Relaxed structures: amorphous In54Mg30Sn16 oxide

A learned potential made each cell by melting and quenching, and DFT then relaxed it at 0 K.

A cell of the glass, with its volume free (In22Mg12O59Sn7), relaxed in r2SCAN+rVV10:
100
Lattice="10.7973 0 0 0 10.7973 0 0 0 10.7973" pbc="T T T"
O 1.735 5.774 0.065
O 2.787 1.409 0.208
O 9.212 9.049 0.23
In 6.782 5.16 0.59
In 4.757 2.118 0.731
O 10.623 3.43 0.69
O 0.222 0.639 0.835
Sn 3.502 5.015 0.768
In 7.074 10.47 0.895
O 9.681 6.429 0.955
Mg 5.12 8.035 0.987
O 1.023 8.763 1.219
Mg 1.326 2.155 1.352
O 6.794 7.037 1.382
In 8.828 2.437 1.54
O 5.199 4.188 1.65
O 6.803 1.728 1.787
In 0.325 5.2 1.812
Sn 8.531 7.796 1.824
O 8.081 4.347 1.982
O 2.377 3.751 2.104
O 3.781 6.654 2.128
O 5.65 9.563 2.105
In 10.506 10.175 2.306
Mg 2.192 7.864 2.545
O 8.408 9.685 2.624
O 4.302 1.445 2.669
O 9.432 1.267 3.18
O 1.031 6.519 3.164
O 1.388 1.287 3.325
In 6.042 2.533 3.503
O 2.88 9.402 3.52
O 10.233 4.248 3.717
O 8.972 7.016 3.689
Sn 2.994 2.435 3.83
In 4.503 5.627 3.806
Sn 8.347 5.105 3.927
In 4.824 10.101 3.869
O 6.491 5.979 4.114
O 0.062 9.597 4.224
O 4.519 3.604 4.448
In 8.206 0.186 4.532
O 7.633 3.32 4.507
In 10.707 2.268 4.587
Mg 1.04 5.31 4.588
O 6.202 0.77 4.811
Sn 1.834 10.296 4.948
O 1.684 3.396 5.024
Mg 9.729 8.266 5.026
O 3.526 0.781 5.14
O 2.992 5.951 5.234
O 5 8.293 5.234
O 7.968 9.123 5.452
In 6.702 7.14 5.841
O 9.243 1.67 5.968
O 8.284 5.438 6.169
O 0.879 0.6 6.293
O 0.397 5.338 6.39
O 2.153 8.791 6.364
In 8.095 3.36 6.536
Sn 3.682 7.408 6.522
In 4.962 1.319 6.664
In 2.258 4.377 6.858
O 10.192 8.597 6.938
O 5.216 6.043 7.126
O 3.78 3.09 7.404
In 8.211 9.409 7.528
O 6.389 2.714 7.571
In 0.477 6.978 7.58
Mg 10.515 1.526 7.655
Mg 0.974 9.815 7.67
O 6.391 10.678 7.744
O 7.417 7.566 7.811
O 2.506 6.285 7.908
O 3.712 0.385 8.153
Mg 8.322 5.882 8.172
O 1.072 3.153 8.282
Mg 5.211 4.273 8.293
O 4.366 8.291 8.251
O 9.127 0.205 8.359
O 9.066 3.067 8.457
In 7.48 1.478 8.928
In 2.688 2.017 8.979
Mg 5.869 7.075 8.952
O 0.917 0.41 9.077
O 10.04 6.11 9.077
O 1.079 8.406 9.197
Sn 4.989 10.008 9.165
O 6.836 5.199 9.33
In 10.561 4.167 9.515
In 2.865 7.403 9.684
O 4.044 3.631 10.071
Mg 9.924 10.77 10.133
O 5.757 0.859 10.205
O 6.31 8.91 10.204
O 4.585 6.429 10.435
Mg 10.649 7.66 10.589
O 3.641 9.203 10.653
O 8.46 1.107 10.759
In 1.877 10.277 10.789

A cell of the glass, with its volume free (In22Mg12O57Sn6), relaxed in r2SCAN+rVV10:
97
Lattice="10.6711 0 0 0 10.6711 0 0 0 10.6711" pbc="T T T"
O 2.106 4.399 0.007
Mg 9.855 9.151 0.049
In 1.305 6.498 0.131
O 6.108 0.065 0.152
O 0.4 2.075 0.235
O 3.363 10.115 0.248
O 4.967 5.062 0.436
O 3.461 1.995 0.497
O 8.392 2.773 0.608
Sn 6.691 3.872 0.618
O 0.809 9.742 0.956
Mg 7.08 9.352 1.089
O 8.819 10.596 1.116
O 2.786 7.454 1.348
Sn 4.795 0.765 1.418
Sn 4.632 6.789 1.459
In 9.623 4.633 1.638
O 10.432 6.659 1.615
In 1.885 2.672 1.673
O 7.641 5.413 1.671
Mg 2.468 9.31 1.909
O 5.974 2.542 2.075
O 6.088 7.944 2.198
In 7.877 1.439 2.411
O 0.665 4.035 2.733
In 10.51 10.328 2.699
O 6.457 10.594 2.744
O 3.789 10.537 2.861
O 1.184 1.25 3.132
O 8.768 3.247 3.163
O 4.105 5.998 3.246
O 3.267 3.078 3.261
In 7.56 6.865 3.282
Mg 10.664 7.35 3.404
O 1.264 8.903 3.538
O 9.083 8.58 3.576
Mg 5.163 3.406 3.653
In 2.361 4.888 3.758
Mg 10.496 2.499 3.868
O 9.246 0.798 3.981
Mg 2.956 1.097 4.215
O 6.346 4.891 4.322
In 5.483 9.667 4.34
O 1.166 6.307 4.599
O 8.927 6.055 4.787
O 6.494 7.728 4.935
In 8.172 4.047 4.959
O 5.064 2.072 5.063
In 5.004 6.238 5.189
In 2.219 8.374 5.273
In 8.867 9.856 5.309
O 3.634 9.962 5.339
O 10.293 3.406 5.611
O 3.385 4.806 5.676
O 6.897 10.302 5.804
O 2.308 1.648 5.987
In 10.629 5.535 6.183
O 3.736 7.396 6.325
Mg 7.892 6.987 6.367
O 10.62 10.511 6.372
In 6.465 1.484 6.559
In 3.761 3.033 6.582
O 7.359 3.302 6.668
O 0.908 7.59 6.769
In 0.452 1.852 6.905
Mg 3.499 0.094 7.132
O 8.82 8.606 7.131
O 8.975 5.7 7.488
In 2.682 6.034 7.486
O 4.655 1.618 7.711
O 1.146 4.675 7.731
O 6.447 7.074 7.724
Sn 0.158 9.09 7.869
Mg 8.291 3.966 8.181
O 4.261 4.709 8.29
In 7.025 9.18 8.3
O 2.109 9.825 8.284
O 5.04 9.824 8.256
O 7.474 0.651 8.433
O 9.755 2.674 8.464
O 1.853 2.107 8.613
Sn 5.57 5.968 9.121
Mg 5.66 1.008 9.237
O 2.772 6.933 9.315
O 10.301 10.472 9.255
Sn 0.692 3.567 9.446
In 8.902 6.588 9.434
In 3.708 8.761 9.412
O 10.666 7.76 9.498
O 7.326 5.072 9.587
In 8.93 1.243 9.916
O 5.775 2.85 9.878
Mg 3.898 3.57 10.019
In 1.642 0.454 10.073
O 8.034 8.417 10.117
O 10.129 4.993 10.231
O 5.278 7.563 10.296

A cell of the glass, with its volume free (In22Mg13O60Sn7), relaxed in r2SCAN+rVV10:
102
Lattice="10.8499 0 0 0 10.8499 0 0 0 10.8499" pbc="T T T"
O 1.303 9.338 0.202
O 9.613 3.705 0.281
In 5.885 9.375 0.354
Mg 2.821 4.946 0.518
O 9.593 10.729 0.492
Sn 5.149 6.422 0.599
In 0.679 3.175 0.67
Sn 0.972 7.407 0.732
In 4.177 1.667 0.997
O 7.704 8.641 0.965
Mg 3.135 9.199 1.105
O 6.129 0.446 1.241
O 0.957 5.439 1.198
O 6.93 5.76 1.158
O 9.926 7.744 1.302
In 0.913 0.157 1.375
In 7.956 3.95 1.536
O 2.709 3.126 1.579
O 4.81 8.188 1.718
O 3.062 0.161 2.025
Mg 8.178 6.931 2.045
Mg 9.16 9.539 2.047
O 3.986 5.711 2.111
O 5.418 2.9 2.232
O 0.305 1.898 2.46
O 2.062 8.137 2.486
Mg 0.065 5.203 2.91
O 8.898 5.263 2.992
O 8.384 2.451 3.117
O 10.815 10.034 3.13
In 6.558 1.416 3.171
In 3.94 3.995 3.276
Mg 3.716 7.281 3.279
O 8.091 10.548 3.501
Mg 1.654 2.527 3.754
O 1.768 4.456 3.805
Mg 3.663 0.199 3.856
In 9.855 0.978 3.978
O 0.033 6.883 4.037
O 7.726 7.648 3.951
Sn 1.071 8.626 4.202
O 5.507 0.1 4.458
O 3.536 2.108 4.486
O 5.129 8.173 4.576
Sn 6.796 9.374 4.562
Mg 9.163 6.435 4.715
O 6.271 2.815 4.918
O 4.479 5.163 4.933
O 2.609 9.887 4.938
In 8.201 3.57 4.958
O 10.244 4.152 5.138
In 6.166 6.349 5.059
O 2.502 7.275 5.074
O 0.729 1.539 5.184
In 1.219 5.633 5.443
O 7.881 5.472 5.789
O 0.05 9.357 5.862
O 9.031 1.731 5.985
Mg 3.74 8.52 5.994
Sn 4.838 2.097 6.104
In 1.591 0.048 6.502
O 7.43 9.439 6.456
Sn 10.775 2.867 6.63
O 10.564 6.544 6.85
O 1.652 4.093 6.906
In 3.907 5.362 7.003
O 5.479 6.705 6.985
O 3.381 1.029 7.221
O 6.137 1.248 7.393
In 8.069 0.348 7.455
O 4.385 3.47 7.559
O 4.6 9.161 7.626
Mg 8.541 5.578 7.675
Sn 0.05 8.345 7.662
O 0.705 1.451 7.885
O 2.538 6.554 7.932
O 1.814 9.274 7.92
O 10.014 4.116 8.088
In 6.484 8.181 8.07
O 7.353 4.282 8.427
In 4.842 0.137 8.646
In 0.825 5.391 8.589
O 8.292 7.322 8.583
O 9.775 9.708 8.595
In 2.477 2.38 8.773
O 8.921 1.425 9.006
In 3.285 8.218 9.112
In 5.726 3.571 9.334
Mg 8.737 3.342 9.414
O 6.861 10.229 9.359
Mg 10.625 0.471 9.466
O 0.144 7.217 9.544
O 4.335 1.925 9.794
O 1.8 4.045 9.83
O 5.459 7.656 9.878
In 9.077 8.384 10.198
O 4.523 4.883 10.34
O 4.001 9.963 10.31
O 1.222 1.387 10.494
In 7.817 0.832 10.744
O 7.147 2.792 10.77
O 2.866 7.085 10.841

A cell of the glass, with its volume free (In22Mg12O57Sn6), relaxed in r2SCAN+rVV10:
97
Lattice="10.7098 0 0 0 10.7098 0 0 0 10.7098" pbc="T T T"
In 5.095 5.679 0.244
Mg 10.038 1.252 0.341
O 1.338 7.329 0.394
O 3.48 9.799 0.442
O 9.394 6.202 0.464
Mg 10.261 8.246 0.453
O 6.272 1.324 0.551
O 8.908 2.915 0.559
O 0.402 10.084 0.591
O 3.261 1.787 0.84
Sn 6.97 3.21 0.942
O 5.986 9.483 0.987
O 6.799 6.79 1.244
O 4.125 7.304 1.196
O 5.212 4.015 1.416
O 8.69 0.105 1.525
Sn 4.69 0.376 1.492
In 0.664 5.695 1.689
In 2.474 8.49 1.839
Mg 3.807 3.112 2.34
Sn 5.623 7.991 2.422
O 2.207 4.233 2.482
O 10.118 8.06 2.459
Mg 10.453 10.241 2.491
In 8.494 6.798 2.554
Mg 8.523 1.454 2.901
O 7.344 2.997 2.938
O 10.484 1.528 2.965
O 10.082 4.777 2.97
O 4.372 9.529 3.096
O 4.522 1.455 3.188
O 1.716 6.982 3.234
O 1.622 9.852 3.192
O 7.22 8.448 3.521
In 0.789 3.197 3.719
O 7.386 5.788 3.921
O 4.678 6.88 3.946
In 3.02 5.561 3.955
In 3.09 0.232 4.416
O 4.431 3.946 4.377
In 8.619 4.242 4.416
In 0.58 8.353 4.405
O 9.869 9.915 4.492
O 7.725 1.008 4.639
In 6.018 2.21 4.671
In 7.832 9.717 5.047
Mg 10.392 1.012 5.154
O 1.722 1.595 5.238
In 5.802 5.446 5.224
O 10.032 2.987 5.294
O 1.814 4.507 5.293
Mg 4.737 8.441 5.252
O 2.882 9.101 5.521
O 9.724 5.746 5.662
O 7.043 3.783 5.769
O 4.433 1.397 5.891
In 3.274 3.185 6.244
O 6.016 9.674 6.173
O 5.309 7.019 6.524
O 0.461 8.072 6.507
In 0.133 4.276 6.774
O 8.555 8.79 6.978
O 10.133 0.824 7.096
Sn 9.497 6.973 7.142
O 4.839 4.386 7.166
Sn 2.293 8.69 7.362
O 1.732 3.36 7.749
In 6.525 8.24 7.729
In 5.069 0.484 7.764
Mg 1.215 1.401 7.807
Mg 8.596 1.754 7.884
O 6.648 1.872 7.929
In 6.81 3.953 7.933
O 2.643 6.827 7.851
Mg 4.404 6.058 8.039
O 9.054 3.642 8.102
O 7.808 6.437 8.087
O 3.961 9.314 8.249
O 10.618 5.877 8.418
In 9.777 9.887 8.368
O 1.161 9.891 8.492
O 3.219 1.314 8.642
O 6.29 9.885 9.107
O 5.564 7.082 9.398
O 8.84 0.663 9.508
In 1.728 6.059 9.493
O 3.555 4.942 9.698
O 0.782 1.793 9.801
In 2.551 3.058 9.856
In 9.616 4.409 9.971
O 6.949 4.565 10.049
O 8.703 8.66 9.971
Mg 4.775 8.785 10.034
Mg 7.691 6.771 10.116
In 2.03 0.176 10.238
O 0.942 4.46 10.626
Sn 7.542 10.346 10.658

A cell of the glass, with its volume free (In22Mg12O59Sn7), relaxed in r2SCAN+rVV10:
100
Lattice="10.7528 0 0 0 10.7528 0 0 0 10.7528" pbc="T T T"
In 9.964 7.386 0.082
O 6.059 0.1 0.405
O 1.052 2.975 0.393
O 8.612 9.158 0.561
O 8.216 6.246 0.691
Mg 4.361 9.846 0.671
O 3.301 8.226 0.808
O 2.922 0.267 1.423
O 4.055 3.015 1.377
O 5.891 5.5 1.387
O 0.058 0.006 1.513
In 1.645 4.771 1.504
In 1.653 9.214 1.604
O 9.259 3.47 1.698
Sn 6.853 7.31 1.904
In 10.672 1.96 2.008
Mg 7.682 4.578 1.978
O 10.661 8.032 2.064
O 5.601 8.868 2.283
Mg 9.336 9.691 2.407
Mg 6.349 0.092 2.464
Mg 3.341 1.641 2.739
In 4.657 4.476 2.757
O 3.133 5.853 2.809
O 1.658 2.918 2.918
O 8.164 0.409 2.953
O 0.401 5.526 3.143
O 8.221 8.187 3.247
O 8.526 5.581 3.511
O 2.593 8.993 3.534
O 6.405 3.71 3.617
O 4.987 0.971 3.682
Sn 10.01 7.198 3.821
In 4.284 7.829 3.788
O 6.085 6.644 3.91
In 9.829 4.082 4.063
O 10.315 2.048 4.203
O 10.326 9.73 4.239
O 2.26 0.625 4.463
O 3.612 3.369 4.63
In 2.069 5.59 4.594
In 8.888 0.587 4.869
Sn 1.55 2.451 4.917
Mg 7.102 5.146 4.871
Sn 5.463 2.453 5.004
O 0.971 7.452 5.054
Sn 1.36 9.581 5.093
In 7.146 8.136 5.217
Mg 4.062 10.669 5.224
O 5.3 9.113 5.263
O 0.734 4.269 5.478
O 3.643 6.617 5.546
O 7.143 1.657 5.698
O 9.099 7.078 5.761
O 8.667 4.308 5.927
O 8.195 9.71 6.102
O 6.006 4.067 6.347
O 4.465 1.435 6.547
O 2.961 9.365 6.467
O 1.681 1.945 6.813
Mg 2.27 7.387 6.76
O 9.199 1.576 6.927
O 0.502 9.675 7.029
O 6.328 7.078 7.113
Sn 7.705 3.059 7.227
In 9.861 5.488 7.243
In 4.788 5.642 7.153
Mg 4.918 8.63 7.202
In 9.562 8.578 7.323
Mg 7.651 0.265 7.449
Mg 3.271 2.853 7.36
O 2.977 4.745 7.479
O 0.739 6.716 7.75
In 0.075 1.903 8.086
O 6.106 9.876 8.244
O 0.134 3.988 8.442
O 3.489 7.653 8.378
O 6.862 1.815 8.507
In 5.02 0.932 8.609
In 2.057 9.538 8.601
O 8.276 4.45 8.683
O 9.042 7.129 8.776
O 8.721 9.998 8.805
In 1.659 5.325 9.01
O 3.818 2.568 9.244
O 1.163 0.61 9.301
O 5.346 5.376 9.269
In 7.228 6.244 9.282
O 3.667 10.459 9.59
O 9.522 1.814 9.871
Sn 7.118 9.624 10.026
O 0.684 8.84 10.197
In 9.79 3.807 10.345
In 4.181 6.963 10.268
In 10.135 10.601 10.274
Mg 4.521 3.968 10.443
O 6.206 7.848 10.46
In 2.555 1.56 10.59
O 2.985 5.247 10.631
O 0.253 5.566 10.74

A cell of the glass, with its volume free (In22Mg12O57Sn6), relaxed in r2SCAN+rVV10:
97
Lattice="10.69 0 0 0 10.69 0 0 0 10.69" pbc="T T T"
O 8.114 1.443 0.059
O 0.266 0.269 0.162
Mg 4.368 0.38 0.172
O 0.297 3.1 0.173
O 3.453 4.329 0.273
O 2.76 1.415 0.506
O 9.688 8.267 0.503
Sn 6.794 2.742 0.838
O 0.996 5.884 0.766
O 6.921 7.207 0.84
Mg 9.786 1.625 0.999
In 5.227 5.761 0.971
O 5.119 9.48 1.004
Sn 10.102 4.655 1.201
Mg 2.069 3.249 1.286
O 2.174 8.98 1.348
O 8.518 3.397 1.832
In 0.66 7.652 1.768
O 5.612 1.516 1.945
In 1.576 0.183 1.955
O 5.933 4.15 2.186
Mg 3.86 8.503 2.19
In 8.279 7.886 2.373
Mg 6.043 10.372 2.399
O 9.476 6.093 2.454
O 7.851 9.924 2.536
O 4.116 6.595 2.623
O 10.496 1.14 2.816
O 0.664 4.101 2.758
O 2.568 2.09 2.946
O 10.199 8.727 3.228
In 4.529 2.772 3.259
In 7.581 4.667 3.412
O 1.586 6.946 3.698
O 4.764 9.571 3.68
O 7.223 6.807 3.934
O 1.82 9.984 3.967
In 9.209 10.565 3.952
In 0.806 2.567 4.144
Mg 0.108 5.574 4.17
Sn 3.255 5.923 4.378
O 4.452 4.349 4.586
O 9.119 4.738 4.775
O 7.133 2.968 4.867
In 5.909 8.357 4.878
Sn 0.743 8.491 4.883
In 3.344 0.189 4.961
O 4.791 1.655 5.009
O 1.734 4.725 5.288
O 7.437 10.139 5.273
Mg 6.608 1.152 5.371
O 9.752 2.038 5.461
O 10.151 7.039 5.52
O 4.422 6.983 5.638
O 1.882 1.705 5.743
O 10.147 9.87 5.74
Mg 8.34 6.344 5.794
Mg 5.49 3.482 6.077
Sn 8.609 3.516 6.28
O 7.033 7.687 6.486
O 1.814 7.945 6.453
O 4.05 9.785 6.548
O 6.938 4.79 6.76
In 0.159 0.84 6.851
In 2.263 3.547 7.007
In 8.264 9.279 7.092
O 6.32 1.666 7.244
In 5.502 6.271 7.269
O 9.456 5.115 7.427
O 4.316 4.449 7.521
In 0.374 6.682 7.451
In 4.751 0.441 7.914
Mg 2.654 8.999 7.909
O 0.604 2.533 8.039
O 9.203 0.18 8.169
O 1.301 10.416 8.232
O 3.316 2.056 8.304
O 8.441 2.936 8.284
O 9.467 8.012 8.341
O 1.434 5.038 8.392
Mg 7.637 4.748 8.741
O 6.735 9.92 8.663
Sn 7.567 1.16 8.844
Mg 10.349 3.98 8.915
O 6.675 6.702 8.935
O 1.456 7.776 9.107
O 3.96 9.81 9.297
In 4.499 3.425 9.379
In 1.567 1.395 9.516
In 0.015 9.315 9.574
O 5.642 1.644 9.896
In 5.59 8.493 9.92
In 2.379 6.079 9.953
In 8.458 7.105 9.998
O 9.137 5.125 10.136
O 4.272 6.856 10.135
O 6.315 4.227 10.205
